Relaxed structures: P4/nmm ZrS(001) on Fm-3m LiCl(100)

1 cell of ZrS(001) on 1 of LiCl(100), with [010] along [011]; the film is strained by +0.1% and +0.1% in the plane and +0.1% along its normal. The learned potential PET-MAD placed the film on the substrate, for up to three pairs of terminations. DFT then relaxed up to 6 Å on each side of the interface, with the rest of the substrate held and the rest of the film rigid, and the same atoms of each slab alone.

The interface (8 Cl, 8 Li, 6 S and 6 Zr atoms), relaxed in r2SCAN+rVV10:
28
Lattice="3.5939 0 0 0 3.5939 0 0 0 48" pbc="T T F"
Cl 0.003 3.591 6.509
Li 1.8 1.8 6.685
Li 0.009 0.006 9.05
Cl 1.797 1.795 9.116
Cl 0 0 11.634
Li 1.797 1.797 11.634
Li 0 0 14.176
Cl 1.797 1.797 14.176
Cl 0 0 16.717
Li 1.797 1.797 16.717
Li 0 0 19.258
Cl 1.797 1.797 19.258
Cl 3.593 0.004 21.805
Li 1.796 1.801 21.812
Li 3.593 0.006 24.336
Cl 1.795 1.804 24.38
S 3.591 0.009 26.85
Zr 1.794 1.806 27.399
Zr 3.59 0.012 29.474
S 1.793 1.809 30.012
S 3.59 0.015 32.285
Zr 1.792 1.812 32.908
Zr 3.59 0.015 34.979
S 1.792 1.812 35.602
S 3.59 0.005 37.919
Zr 1.792 1.801 38.627
Zr 3.583 0.004 40.571
S 1.786 1.802 41.294

The strained slab of P4/nmm ZrS(001) alone (6 S and 6 Zr atoms), relaxed in r2SCAN+rVV10:
12
Lattice="3.5939 0 0 0 3.5939 0 0 0 28" pbc="T T F"
S 3.584 0.03 6.873
Zr 1.787 1.827 7.517
Zr 3.584 0.029 9.57
S 1.787 1.826 10.072
S 3.583 0.029 12.344
Zr 1.786 1.826 12.967
Zr 3.583 0.029 15.037
S 1.786 1.826 15.661
S 3.584 0.019 17.977
Zr 1.786 1.815 18.685
Zr 3.578 0.018 20.63
S 1.78 1.816 21.352
